Relaxed structures: amorphous Ta51Ni49

A learned potential made each cell by melting and quenching, and DFT then relaxed it at 0 K.

A cell of the glass, with its volume free (Ni48Ta50), relaxed in r2SCAN:
98
Lattice="11.2333 0 0 0 11.2333 0 0 0 11.2333" pbc="T T T"
Ni 4.768 2.102 0.122
Ta 3.006 8.567 0.065
Ni 0.474 8.944 0.248
Ni 7.378 7.307 0.26
Ni 8.265 10.424 0.359
Ni 5.341 5.987 0.524
Ni 9.437 8.325 0.508
Ni 2.412 2.077 0.669
Ni 7.788 5.019 0.83
Ta 5.697 8.995 0.784
Ta 1.149 4.398 0.857
Ta 6.662 0.789 1.078
Ni 11.161 2.117 1.078
Ni 3.717 4.109 1.103
Ta 3.788 10.988 1.248
Ni 1.321 6.985 1.401
Ta 6.103 3.643 1.636
Ta 10.321 10.776 1.697
Ta 8.917 2.564 1.956
Ta 9.74 5.745 1.993
Ta 3.53 6.357 2.095
Ni 1.788 9.567 2.108
Ni 1.442 0.675 2.429
Ta 8.069 8.864 2.524
Ta 10.856 8.247 2.738
Ta 3.89 2.113 2.77
Ta 6.499 6.514 2.754
Ni 1.153 2.945 3.048
Ni 8.242 0.31 3.15
Ni 4.843 8.547 3.168
Ta 5.797 10.831 3.432
Ni 10.546 1.224 3.489
Ni 6.599 2.075 3.529
Ni 2.88 4.437 3.656
Ta 0.797 5.849 3.727
Ni 5.281 4.205 3.847
Ta 7.813 4.336 3.852
Ta 2.536 8.198 4.128
Ni 0.607 10.168 4.195
Ta 2.962 11.037 4.166
Ta 10.404 3.764 4.307
Ni 4.339 6.365 4.435
Ta 9.134 6.822 4.653
Ta 9.443 10.02 4.85
Ni 2.668 2.256 4.998
Ta 6.804 8.338 5.024
Ta 8.585 1.856 5.291
Ni 0.123 8.01 5.284
Ta 5.046 1.516 5.416
Ni 6.498 5.793 5.419
Ta 0.401 1.128 5.667
Ni 1.246 3.922 5.686
Ni 7.174 10.817 5.824
Ta 4.66 9.94 5.915
Ni 6.49 3.368 6.027
Ta 4.017 4.323 6.024
Ni 8.634 4.49 6.233
Ni 10.764 5.564 6.263
Ta 1.915 6.314 6.297
Ta 2.04 9.283 6.658
Ta 4.459 7.258 6.791
Ni 3.136 0.586 6.944
Ni 10.904 9.918 6.94
Ni 8.678 8.977 7.168
Ta 10.492 3.026 7.416
Ta 7.665 6.654 7.45
Ni 6.285 8.917 7.455
Ta 9.126 0.429 7.575
Ni 2.192 2.855 7.701
Ni 5.875 5.022 7.719
Ta 10.803 7.517 7.772
Ta 6.003 0.615 7.877
Ni 4.719 2.756 7.926
Ta 0.735 0.574 8.305
Ta 7.689 3.081 8.288
Ni 3.517 5.143 8.345
Ni 9.598 5.274 8.424
Ta 0.999 4.824 8.817
Ta 4.077 9.637 8.834
Ta 2.347 7.334 8.859
Ni 1.232 9.449 9.17
Ta 3.316 1.203 9.456
Ni 8.873 7.472 9.467
Ta 5.397 7.155 9.562
Ta 7.229 9.434 9.571
Ni 7.503 0.74 9.746
Ni 7.452 5.318 9.726
Ta 10.108 9.806 9.674
Ni 0.726 2.544 9.967
Ta 5.221 4.213 10.001
Ni 2.871 3.568 10.093
Ta 9.77 1.351 10.27
Ni 5.308 11.166 10.351
Ta 9.81 4.131 10.574
Ta 11.004 6.68 10.631
Ni 2.946 5.925 10.808
Ni 7.43 2.875 10.87
Ta 1.205 0.063 11.048

A cell of the glass, with its volume free (Ni50Ta52), relaxed in r2SCAN:
102
Lattice="11.3828 0 0 0 11.3828 0 0 0 11.3828" pbc="T T T"
Ta 4.159 9.884 0.015
Ta 9.376 1.794 0.418
Ni 6.764 3.353 0.448
Ta 3.153 1.01 0.526
Ni 0.669 1.205 0.615
Ta 10.228 6.169 0.706
Ta 6.053 0.932 0.948
Ni 4.443 3.36 1.283
Ta 3.293 5.754 1.33
Ta 5.594 7.83 1.34
Ta 1.487 9.952 1.411
Ni 0.808 4.793 1.617
Ni 1.029 7.206 1.582
Ni 6.923 10.002 1.554
Ta 8.907 4.157 1.913
Ni 5.936 5.308 1.94
Ta 10.342 8.69 2.087
Ni 11.128 2.664 2.221
Ni 8.036 0.973 2.498
Ta 10.57 0.167 2.557
Ta 2.207 3.109 2.655
Ta 7.94 6.886 2.679
Ta 4.189 10.613 2.679
Ni 1.882 0.715 2.803
Ta 3.121 8.164 2.838
Ni 4.377 1.728 2.9
Ta 6.511 3.185 3.056
Ni 10.654 6.127 3.122
Ni 5.981 8.932 3.542
Ni 4.208 4.247 3.62
Ta 8.286 9.87 3.697
Ni 9.36 2.554 3.792
Ta 1.875 5.768 3.87
Ni 0.616 8.083 3.913
Ta 4.881 6.64 4.085
Ta 6.124 0.415 4.266
Ni 0.04 4.033 4.379
Ta 1.714 10.185 4.435
Ni 9.614 7.862 4.563
Ta 9.074 4.954 4.746
Ni 10.624 10.234 4.739
Ta 0.362 1.545 4.757
Ni 8.918 0.51 5.041
Ta 3.363 0.965 5.037
Ni 2.317 3.374 5.205
Ni 4.909 2.829 5.366
Ta 7.434 2.542 5.531
Ni 0.052 6.363 5.529
Ta 4.439 9.691 5.548
Ta 6.513 5.278 5.841
Ta 6.977 8.132 5.76
Ni 3.928 5.012 5.925
Ta 2.398 7.818 5.967
Ni 9.864 2.71 6.179
Ni 6.998 10.678 6.252
Ni 9.06 9.513 6.42
Ta 0.05 8.881 6.67
Ta 9.28 6.825 6.795
Ta 1.762 5.162 6.97
Ta 10.403 0.396 7.093
Ni 0.787 2.483 7.106
Ni 10.695 4.663 7.069
Ta 1.928 11.222 7.058
Ta 4.635 7.089 7.157
Ta 5.071 0.431 7.491
Ni 8.091 1.22 7.461
Ni 5.95 2.737 7.547
Ta 3.224 2.727 7.644
Ta 8.229 4.228 7.751
Ni 5.72 9.287 7.984
Ni 0.239 6.846 8.054
Ta 7.246 7.094 8.531
Ta 5.538 4.817 8.612
Ni 10.111 2.822 8.724
Ni 9.723 8.469 8.723
Ta 3.223 9.396 8.673
Ta 7.949 10.201 8.7
Ni 2.418 7.099 8.778
Ni 0.056 10.337 8.783
Ni 0.833 4.044 9.005
Ni 3.216 0.631 9.311
Ni 3.175 4.898 9.27
Ni 9.547 0.616 9.449
Ta 9.967 5.71 9.426
Ta 0.743 1.414 9.495
Ta 7.379 1.935 9.649
Ni 5.641 11.236 9.878
Ta 4.679 7.225 10.035
Ta 4.749 2.515 10.198
Ta 0.234 8.171 10.43
Ni 6.366 8.998 10.416
Ni 8.68 3.9 10.516
Ni 1.716 10.537 10.458
Ni 1.183 5.834 10.681
Ni 7.881 11.08 11.028
Ta 2.185 3.5 11.087
Ni 4.98 4.944 11.072
Ni 10.998 3.655 11.156
Ta 7.31 5.821 11.162
Ta 10.429 10.561 11.24
Ni 2.609 7.927 11.314
Ta 8.566 8.301 11.271

A cell of the glass, with its volume free (Ni48Ta50), relaxed in r2SCAN:
98
Lattice="11.2195 0 0 0 11.2195 0 0 0 11.2195" pbc="T T T"
Ni 8.561 2.213 0.199
Ta 2.679 9.768 0.279
Ni 1.446 2.627 0.446
Ta 10.774 6.661 0.633
Ni 0.339 8.974 0.628
Ni 0.964 0.277 0.763
Ni 3.388 0.919 0.966
Ta 5.844 1.102 1.022
Ta 2.456 6.922 1.228
Ta 7.034 9.463 1.217
Ni 4.662 8.096 1.263
Ta 3.715 3.522 1.545
Ni 6.304 6.591 1.48
Ni 6.126 4.228 1.551
Ni 8.452 0.283 1.67
Ni 9.18 4.478 1.829
Ta 10.469 2.056 1.941
Ni 8.452 7.01 2
Ni 4.633 10.265 2.182
Ta 0.844 4.525 2.318
Ni 1.895 1.917 2.689
Ta 7.523 2.519 2.653
Ta 9.409 9.105 2.667
Ni 10.959 10.983 2.722
Ta 0.878 8.382 3.027
Ta 4.481 5.902 3.124
Ta 2.339 10.746 3.087
Ni 6.665 11.041 3.302
Ni 3.481 8.413 3.378
Ta 4.561 1.328 3.488
Ta 10.194 6.246 3.532
Ta 6.172 8.173 3.617
Ta 7.403 5.35 3.69
Ni 5.452 3.643 3.893
Ni 2.14 6.388 3.997
Ta 8.967 0.617 4.162
Ta 2.852 3.65 4.247
Ta 9.427 3.544 4.462
Ni 8.415 7.696 4.632
Ta 0.43 2.064 4.754
Ni 7.666 9.877 5.109
Ta 5.017 10.086 5.215
Ta 0.106 10.471 5.164
Ni 11.005 7.844 5.266
Ta 6.742 1.974 5.416
Ta 0.575 5.071 5.422
Ni 2.443 9.502 5.375
Ni 4.376 7.473 5.475
Ta 2.738 0.822 5.629
Ta 5.743 5.192 5.93
Ni 4.447 2.813 6.056
Ni 3.246 5.305 6.076
Ta 8.858 5.855 6.317
Ni 9.554 1.389 6.434
Ta 1.993 7.435 6.468
Ni 1.94 3.251 6.618
Ni 8.055 3.564 6.768
Ni 4.998 0.568 6.91
Ta 6.696 7.902 6.869
Ta 9.388 8.818 6.888
Ta 7.426 11.049 7.244
Ta 10.604 3.692 7.351
Ni 10.968 6.825 7.429
Ni 0.589 9.352 7.433
Ta 0.643 0.871 7.664
Ni 3.153 1.665 7.925
Ni 6.257 2.44 7.969
Ni 1.735 5.419 8.019
Ta 4.263 6.942 8.124
Ta 3.097 9.938 8.089
Ta 4.113 4.05 8.302
Ni 5.541 9.679 8.408
Ni 9.834 10.856 8.435
Ta 6.617 5.357 8.516
Ni 8.665 6.97 8.734
Ta 8.915 2.028 8.79
Ni 8.821 4.471 8.967
Ni 8.038 9.279 8.978
Ta 1.421 3.058 9.147
Ni 10.86 5.72 9.436
Ni 10.387 8.538 9.397
Ta 4.835 0.84 9.464
Ta 1.471 7.732 9.459
Ni 0.825 10.275 9.672
Ni 2.315 0.796 9.978
Ta 6.364 7.85 10.021
Ta 7.369 0.131 10.157
Ni 10.896 1.406 10.193
Ni 3.805 7.999 10.264
Ta 6.434 3.182 10.404
Ni 3.654 2.837 10.465
Ta 1.953 5.081 10.706
Ta 4.815 5.581 10.853
Ni 5.097 10.005 10.906
Ta 10.475 3.857 10.952
Ta 7.98 5.589 11.069
Ni 8.721 8.161 11.09
Ta 9.832 10.555 11.072

A cell of the glass, with its volume free (Ni50Ta52), relaxed in r2SCAN:
102
Lattice="11.3887 0 0 0 11.3887 0 0 0 11.3887" pbc="T T T"
Ni 9.635 1.758 0.129
Ni 9.875 7.222 0.182
Ni 6.279 8.468 0.174
Ni 8.493 9.316 0.228
Ni 7.239 0.197 0.436
Ni 4.998 2.02 0.375
Ta 10.162 4.578 0.421
Ta 4.733 10.682 0.441
Ta 0.964 7.151 0.714
Ta 0.633 2.254 0.785
Ta 7.576 2.995 0.758
Ni 3.747 8.323 0.887
Ni 2.844 3.316 1.192
Ni 9.923 11.054 1.175
Ta 5.462 4.454 1.317
Ta 1.122 10.622 1.822
Ta 3.209 5.895 1.892
Ni 0.864 4.593 1.953
Ni 5.971 6.815 1.971
Ni 8.283 7.593 1.982
Ta 3.078 1.119 2.31
Ni 8.408 1.197 2.319
Ni 9.93 2.947 2.317
Ta 10.473 8.757 2.287
Ni 10.44 6.201 2.383
Ni 5.718 9.212 2.417
Ta 5.889 0.652 2.716
Ta 8.14 5.22 2.719
Ni 2.043 8.388 2.655
Ta 7.955 10.146 2.65
Ni 4.714 2.854 3.044
Ni 0.778 2.124 3.21
Ni 7.112 3.051 3.329
Ta 10.438 0.382 3.524
Ta 3.697 10.069 3.463
Ni 4.308 7.586 3.56
Ta 2.505 3.756 3.903
Ta 1.057 6.52 3.851
Ta 5.394 5.12 4.037
Ta 10.633 4.157 4.248
Ta 6.938 7.518 4.163
Ni 1.868 0.372 4.479
Ta 0.619 9.617 4.679
Ta 9.763 7.177 4.781
Ta 7.799 1.079 4.857
Ni 8.969 9.636 4.87
Ni 3.276 5.885 5.033
Ta 4.328 1.234 5.051
Ni 2.556 8.21 5.169
Ta 6.182 10.16 5.155
Ni 5.878 3.058 5.433
Ta 8.087 4.926 5.505
Ni 9.632 2.455 5.791
Ni 1.079 4.787 5.821
Ni 10.295 0.051 5.876
Ta 0.901 2.185 5.87
Ta 4.719 7.799 6.113
Ni 3.575 10.436 6.067
Ni 3.346 3.687 6.265
Ni 0.6 7.376 6.301
Ta 7.608 8.008 6.814
Ni 1.136 11.088 6.828
Ta 5.538 5.145 6.915
Ni 5.786 0.56 7.047
Ta 10.416 9.165 6.98
Ni 2.952 1.402 7.098
Ni 9.921 6.663 7.271
Ta 8.134 10.951 7.316
Ta 7.509 2.806 7.355
Ta 2.388 6.103 7.412
Ta 10.549 4.224 7.514
Ni 5.398 9.579 7.604
Ta 2.34 9.034 7.743
Ni 4.921 2.663 7.819
Ta 10.628 1.243 7.99
Ni 1.607 3.416 8.001
Ta 7.993 5.53 8.297
Ni 3.759 4.699 8.65
Ta 4.001 11.259 8.829
Ta 5.852 7.176 8.931
Ni 0.017 10.172 8.889
Ni 1.594 0.77 9.028
Ta 0.377 7.481 9.201
Ta 8.904 8.207 9.323
Ta 6.733 9.957 9.648
Ta 6.425 1.34 9.656
Ta 8.798 3.233 9.701
Ta 6.02 4.148 9.748
Ni 10.107 5.697 9.663
Ta 3.304 2.502 9.79
Ni 11.358 2.7 9.834
Ni 4.367 9.017 9.913
Ta 9.235 11.177 9.998
Ta 2.956 6.975 10.058
Ta 1.281 4.729 10.282
Ta 1.951 9.774 10.539
Ni 0.182 0.287 10.813
Ni 3.702 4.673 10.953
Ni 10.935 9.316 11.126
Ta 7.669 5.986 11.218
Ni 5.11 6.493 11.201
Ni 2.67 0.706 11.298

A cell of the glass, with its volume free (Ni48Ta50), relaxed in r2SCAN:
98
Lattice="11.2255 0 0 0 11.2255 0 0 0 11.2255" pbc="T T T"
Ni 8.582 4.432 0.059
Ta 1.801 2.716 0.346
Ni 5.621 9.882 0.356
Ta 4.734 2.698 0.457
Ni 8.644 6.887 0.47
Ta 10.295 10.151 0.492
Ni 11.104 7.308 1.026
Ta 7.976 11.03 1.048
Ni 2.521 7.369 1.143
Ta 7.685 2.589 1.316
Ni 10.428 3.334 1.326
Ta 6.51 5.222 1.398
Ni 1.179 0.359 1.502
Ta 3.436 4.741 1.645
Ta 4.997 7.551 1.598
Ni 7.233 8.546 1.608
Ni 10.004 1.136 1.984
Ta 0.777 5.09 2.041
Ta 5.66 0.431 2.141
Ta 3.342 9.797 2.209
Ta 9.263 5.47 2.477
Ta 0.755 9.119 2.659
Ta 3.204 1.436 2.827
Ta 9.307 8.238 2.809
Ni 1.051 2.688 2.884
Ni 5.236 3.263 2.867
Ni 7.702 1.301 3.54
Ni 7.411 3.906 3.5
Ta 2.709 6.836 3.52
Ni 0.183 6.881 3.545
Ni 4.972 5.624 3.562
Ni 6.965 9.909 3.713
Ta 9.848 2.922 3.809
Ta 9.364 10.758 3.827
Ni 4.891 8.268 3.908
Ta 7.08 6.951 4.027
Ta 0.748 0.293 4.229
Ta 3.041 3.915 4.386
Ni 4.702 10.685 4.409
Ni 0.51 4.787 4.663
Ta 5.483 1.709 4.812
Ni 11.07 8.917 4.951
Ta 2.792 9.32 5.025
Ni 8.578 4.756 5.306
Ni 0.884 2.563 5.368
Ta 9.828 6.732 5.362
Ni 8.444 8.813 5.445
Ta 6.041 4.243 5.633
Ni 9.999 1.373 5.677
Ni 7.853 2.475 5.682
Ta 4.37 6.535 5.91
Ta 2.793 1.026 5.979
Ta 1.429 6.884 6.12
Ta 5.853 9.021 6.131
Ta 7.507 0.008 6.399
Ta 10.14 10.469 6.714
Ni 4.343 2.817 6.797
Ta 10.396 3.887 6.766
Ta 7.131 6.421 6.796
Ni 1.227 9.794 6.776
Ni 4.814 0.084 6.907
Ta 2.178 3.912 7.17
Ni 10.655 8.113 7.359
Ni 3.64 8.693 7.397
Ni 7.791 4.039 7.724
Ta 0.565 1.425 7.831
Ni 9.101 1.881 7.789
Ni 9.406 6.102 7.851
Ta 6.377 1.968 8.077
Ni 5.292 4.831 8.08
Ta 8.127 8.673 8.072
Ni 0.475 5.78 8.279
Ta 3.178 6.347 8.304
Ni 5.569 7.479 8.405
Ta 2.598 10.536 8.602
Ni 1.434 8.168 8.679
Ta 3.415 1.853 9
Ni 10.994 10.09 9.047
Ta 5.762 10.232 8.972
Ni 9.769 3.951 9.151
Ta 8.532 11.186 9.248
Ni 0.878 3.544 9.353
Ta 7.599 5.866 9.549
Ni 8.076 2.467 9.916
Ni 3.269 4.101 9.854
Ta 10.336 7.603 9.85
Ni 6.196 3.753 10.079
Ni 1.137 0.585 10.243
Ta 3.812 8.519 10.229
Ta 4.772 5.843 10.526
Ta 1.71 6.057 10.519
Ni 6.232 0.985 10.612
Ta 10.284 1.787 10.622
Ni 8.254 9.034 10.594
Ni 6.363 7.759 10.664
Ni 10.722 5.208 10.936
Ta 1.41 9.31 11.072
Ta 3.56 0.158 11.211

A cell of the glass, with its volume free (Ni50Ta52), relaxed in r2SCAN:
102
Lattice="11.3835 0 0 0 11.3835 0 0 0 11.3835" pbc="T T T"
Ta 3.846 11.113 0.069
Ta 4.623 2.784 0.248
Ni 9.594 4.193 0.179
Ni 1.403 0.714 0.271
Ta 0.511 5.661 0.415
Ta 9.899 1.369 0.598
Ta 3.598 5.756 0.847
Ta 7.572 2.789 1.009
Ta 1.855 3.273 0.992
Ta 6.097 9.505 0.969
Ta 8.458 8.468 1.05
Ni 5.855 0.634 1.301
Ni 3.875 8.448 1.288
Ta 10.914 10.3 1.335
Ni 8.167 11.158 1.391
Ni 6.114 6.991 1.733
Ta 1.595 7.974 1.817
Ni 6.079 4.5 1.861
Ta 8.31 5.644 2.072
Ni 2.061 10.562 2.093
Ta 3.397 1.266 2.425
Ta 10.372 3.672 2.395
Ta 10.488 7.395 2.52
Ni 4.458 10.482 2.585
Ta 0.501 1.186 2.76
Ta 3.956 3.967 2.933
Ta 1.262 5.295 3.127
Ni 9.177 9.831 3.209
Ta 6.104 1.906 3.284
Ni 3.388 6.788 3.311
Ta 9.091 1.114 3.389
Ni 6.839 10.609 3.444
Ni 5.27 8.485 3.498
Ni 1.742 2.921 3.852
Ta 7.75 7.968 3.859
Ni 2.832 9.212 3.898
Ta 0.215 9.975 4.017
Ta 5.74 5.964 4.082
Ta 8.059 3.809 4.233
Ni 2.202 0.255 4.697
Ni 3.825 2.135 4.723
Ta 9.859 5.901 4.738
Ta 1.155 7.358 4.843
Ta 10.853 3.181 5.043
Ta 4.75 10.693 5.042
Ni 5.67 3.657 5.09
Ni 9.993 8.418 5.058
Ni 11.014 0.628 5.425
Ni 6.688 0.925 5.443
Ta 3.187 4.899 5.471
Ta 4.035 7.727 5.631
Ni 6.32 8.618 5.744
Ta 8.589 10.645 5.674
Ni 8.866 1.956 5.887
Ni 0.691 5.168 5.958
Ni 7.273 5.975 5.988
Ta 1.802 9.518 6.316
Ta 1.892 2.224 6.368
Ta 4.833 1.945 6.875
Ni 7.18 3.594 6.923
Ni 10.701 9.951 6.896
Ni 5.149 5.223 7.01
Ni 11.045 7.278 6.986
Ta 8.427 7.946 7.017
Ni 3.432 11.368 7.123
Ta 9.467 4.73 7.173
Ni 1.08 0.179 7.575
Ta 2.376 6.584 7.583
Ta 6.064 10.222 7.644
Ta 10.615 1.911 7.734
Ni 3.386 3.893 7.834
Ta 7.503 1.325 7.881
Ni 0.88 3.901 7.897
Ni 3.601 8.971 7.945
Ta 5.505 7.412 8.184
Ni 8.598 10.453 8.286
Ni 7.177 5.535 8.441
Ni 1.172 8.911 8.7
Ni 10.127 8.727 8.805
Ni 9.259 6.548 8.971
Ni 4.889 0.677 9.14
Ta 5.683 3.353 9.091
Ni 0.472 6.615 9.157
Ta 2.671 1.789 9.321
Ni 2.704 10.657 9.31
Ni 10.646 4.737 9.479
Ni 4.547 5.541 9.522
Ni 9.329 1.024 9.584
Ta 8.46 3.392 9.631
Ta 0.035 11.026 9.721
Ta 7.601 8.522 9.767
Ni 5.062 9.643 9.84
Ta 2.278 4.665 9.882
Ta 0.17 2.684 10.281
Ta 2.833 7.7 10.256
Ta 6.931 0.382 10.449
Ni 9.179 10.281 10.709
Ni 5.321 7.507 10.882
Ta 11.063 8.183 10.927
Ta 6.755 5.481 10.956
Ni 9.307 6.454 11.297
Ni 1.654 9.694 11.251
